Relaxed structures: Fm-3m Cu(111) on P-31m Ta2N(0001)

13 cells of Cu(111) on 3 of Ta2N(0001), with [13-4] along [1-100]; the film is strained by +0.5% and +0.5% in the plane and −0.2% along its normal. The learned potential PET-MAD placed the film on the substrate, for up to three pairs of terminations. DFT then relaxed up to 6 Å on each side of the interface, with the rest of the substrate held and the rest of the film rigid, and the same atoms of each slab alone.

The strained slab of Fm-3m Cu(111) alone (Cu78), relaxed in r2SCAN+rVV10:
78
Lattice="0 9.1437 0 -7.9187 -4.5719 0 0 0 24" pbc="T T F"
Cu -7.728 -2.797 6.913
Cu -3.465 -1.742 6.913
Cu -5.901 -1.038 6.913
Cu -1.638 0.017 6.912
Cu -4.074 0.72 6.912
Cu -6.51 1.423 6.913
Cu -2.246 2.479 6.912
Cu -4.683 3.182 6.912
Cu -7.119 3.885 6.912
Cu -0.418 4.237 6.913
Cu -2.855 4.94 6.913
Cu -5.292 5.644 6.912
Cu -1.028 6.699 6.913
Cu -6.722 -3.851 8.936
Cu -4.895 -2.092 8.936
Cu -7.331 -1.389 8.936
Cu -3.067 -0.334 8.936
Cu -5.504 0.369 8.936
Cu -1.24 1.425 8.935
Cu -3.676 2.128 8.936
Cu -6.113 2.832 8.936
Cu -1.849 3.887 8.936
Cu -4.285 4.59 8.936
Cu -0.021 5.645 8.936
Cu -2.458 6.348 8.936
Cu -0.631 8.107 8.935
Cu -6.319 -2.454 10.972
Cu -4.492 -0.695 10.972
Cu -6.929 0.008 10.972
Cu -0.228 0.359 10.972
Cu -2.665 1.063 10.972
Cu -5.101 1.766 10.972
Cu -7.537 2.47 10.972
Cu -0.837 2.821 10.972
Cu -3.274 3.525 10.972
Cu -5.71 4.229 10.972
Cu -1.446 5.283 10.972
Cu -3.882 5.987 10.972
Cu -2.055 7.745 10.972
Cu -7.732 -2.817 13.012
Cu -3.468 -1.762 13.012
Cu -5.904 -1.059 13.012
Cu -1.64 -0.004 13.012
Cu -4.077 0.7 13.012
Cu -6.513 1.403 13.012
Cu -2.249 2.458 13.012
Cu -4.686 3.161 13.012
Cu -7.122 3.865 13.012
Cu -0.422 4.216 13.012
Cu -2.858 4.92 13.012
Cu -5.295 5.623 13.012
Cu -1.031 6.678 13.012
Cu -6.722 -3.879 15.039
Cu -4.894 -2.121 15.039
Cu -7.331 -1.417 15.039
Cu -3.067 -0.362 15.039
Cu -5.503 0.341 15.039
Cu -1.24 1.396 15.039
Cu -3.676 2.099 15.039
Cu -6.113 2.803 15.039
Cu -1.849 3.858 15.039
Cu -4.285 4.561 15.039
Cu -0.021 5.616 15.039
Cu -2.458 6.32 15.039
Cu -0.63 8.078 15.039
Cu -6.315 -2.472 17.059
Cu -4.488 -0.713 17.059
Cu -6.925 -0.01 17.059
Cu -0.224 0.342 17.059
Cu -2.661 1.045 17.059
Cu -5.097 1.748 17.059
Cu -7.534 2.452 17.059
Cu -0.833 2.803 17.059
Cu -3.27 3.507 17.059
Cu -5.706 4.21 17.059
Cu -1.442 5.265 17.059
Cu -3.879 5.969 17.059
Cu -2.051 7.727 17.059

The interface (Cu78N27Ta54), relaxed in r2SCAN+rVV10:
159
Lattice="0 9.1437 0 -7.9187 -4.5719 0 0 0 40.32" pbc="T T F"
N -5.277 -3.045 7.267
N -7.917 1.527 7.267
N -2.637 1.527 7.267
Ta -6.161 -1.564 8.229
Ta -3.482 0.024 8.233
Ta -6.195 1.557 8.238
Ta -0.916 1.557 8.238
Ta -3.521 3.008 8.229
Ta -6.121 4.596 8.233
Ta -0.842 4.596 8.233
Ta -3.555 6.129 8.238
Ta -0.882 7.58 8.229
N -7.916 -4.567 9.441
N -5.277 0.004 9.441
N -2.637 4.576 9.441
Ta -7.032 -3.045 10.621
Ta -4.4 -1.53 10.614
Ta -7.043 0 10.616
Ta -1.764 0 10.616
Ta -4.393 1.527 10.621
Ta -7.039 3.042 10.614
Ta -1.76 3.042 10.614
Ta -4.403 4.572 10.616
Ta -1.753 6.099 10.621
N -5.277 -3.046 11.866
N -2.64 -1.522 11.861
N -7.917 1.526 11.866
N -2.638 1.526 11.866
N -5.28 3.049 11.861
N -0.001 3.049 11.861
Ta -6.159 -1.524 13.112
Ta -3.519 0 13.112
Ta -6.159 1.524 13.112
Ta -0.88 1.524 13.112
Ta -3.52 3.048 13.112
Ta -6.159 4.572 13.112
Ta -0.88 4.572 13.112
Ta -3.52 6.096 13.112
Ta -0.88 7.62 13.112
N -5.279 0 14.325
N 0 0 14.325
N -2.64 4.572 14.325
Ta -7.039 -3.048 15.538
Ta -4.399 -1.524 15.538
Ta -7.039 0 15.538
Ta -1.76 0 15.538
Ta -4.399 1.524 15.538
Ta -7.039 3.048 15.538
Ta -1.76 3.048 15.538
Ta -4.399 4.572 15.538
Ta -1.76 6.096 15.538
N -5.277 -3.044 16.783
N -7.917 -1.525 16.782
N -2.641 1.524 16.783
N -5.276 3.046 16.792
N -0.003 6.095 16.782
N -2.639 7.617 16.787
Ta -6.173 -1.524 18.04
Ta -3.523 -0.007 18.029
Ta -6.165 1.524 18.035
Ta -0.871 1.528 18.028
Ta -3.522 3.035 18.046
Ta -6.149 4.574 18.033
Ta -0.878 4.559 18.033
Ta -3.511 6.089 18.03
Ta -0.881 7.624 18.029
N -7.905 -4.552 19.21
N -5.3 0.002 19.215
N -2.63 4.554 19.222
Ta -4.393 -1.54 20.426
Ta -1.767 0.024 20.429
Ta -4.402 1.528 20.45
Ta -7.023 3.051 20.435
Ta -1.726 6.108 20.414
Ta -7.01 -3.028 20.47
Ta -7.055 0.01 20.496
Ta -1.749 3.02 20.485
Ta -4.391 4.575 20.477
N -2.622 7.621 21.238
N -7.907 -1.526 21.536
N -5.281 3.048 21.498
Cu -5.138 -2.409 22.819
Cu -4.494 0.114 22.771
Cu -2.164 1.074 22.823
Cu -6.236 1.831 22.809
Cu -3.777 2.843 22.833
Cu -5.865 4.452 22.837
Cu -3.143 5.206 22.784
Cu -0.653 5.883 22.832
Cu -0.308 8.378 22.771
Cu -7.666 -2.982 23.031
Cu -6.816 -0.582 23.049
Cu -1.401 3.529 23.05
Cu -2.658 -1.521 23.082
Cu -4.13 -1.208 24.944
Cu -1.638 -0.424 24.948
Cu -3.51 1.277 24.896
Cu -7.716 2.373 24.893
Cu -5.299 3.035 24.903
Cu -4.668 5.467 24.897
Cu -6.521 -1.937 25.021
Cu -5.894 0.588 24.958
Cu -1.074 2.004 25.022
Cu -2.875 3.751 24.966
Cu -0.387 4.477 25.025
Cu -7.125 4.78 24.959
Cu -2.209 6.187 24.953
Cu -6.105 -3.316 27.007
Cu -5.514 -0.834 27.006
Cu -3.085 -0.135 26.981
Cu -0.633 0.565 27.009
Cu -7.334 0.942 27.01
Cu -4.904 1.626 26.988
Cu -2.487 2.315 27.008
Cu -0.033 3.033 27.033
Cu -6.725 3.377 26.985
Cu -4.296 4.079 26.987
Cu -1.865 4.791 27.013
Cu -3.687 6.537 26.98
Cu -1.242 7.259 26.987
Cu -7.562 -2.953 29.046
Cu -5.125 -2.25 29.046
Cu -2.689 -1.546 29.046
Cu -6.953 -0.491 29.046
Cu -4.516 0.212 29.046
Cu -2.08 0.915 29.046
Cu -6.344 1.97 29.046
Cu -3.907 2.674 29.046
Cu -1.471 3.377 29.046
Cu -5.735 4.432 29.046
Cu -3.298 5.136 29.046
Cu -0.862 5.839 29.046
Cu -0.252 8.301 29.046
Cu -6.538 -1.897 31.073
Cu -4.102 -1.194 31.073
Cu -1.665 -0.49 31.073
Cu -5.929 0.565 31.073
Cu -3.493 1.268 31.073
Cu -1.056 1.972 31.073
Cu -7.756 2.323 31.073
Cu -5.32 3.027 31.073
Cu -2.883 3.73 31.073
Cu -0.447 4.433 31.073
Cu -7.147 4.785 31.073
Cu -4.711 5.489 31.073
Cu -2.274 6.192 31.073
Cu -6.133 -3.303 33.093
Cu -5.524 -0.842 33.093
Cu -3.087 -0.138 33.093
Cu -0.65 0.565 33.093
Cu -7.351 0.917 33.093
Cu -4.914 1.62 33.093
Cu -2.478 2.324 33.093
Cu -0.041 3.027 33.093
Cu -6.742 3.379 33.093
Cu -4.305 4.082 33.093
Cu -1.869 4.785 33.093
Cu -3.696 6.544 33.093
Cu -1.26 7.247 33.093
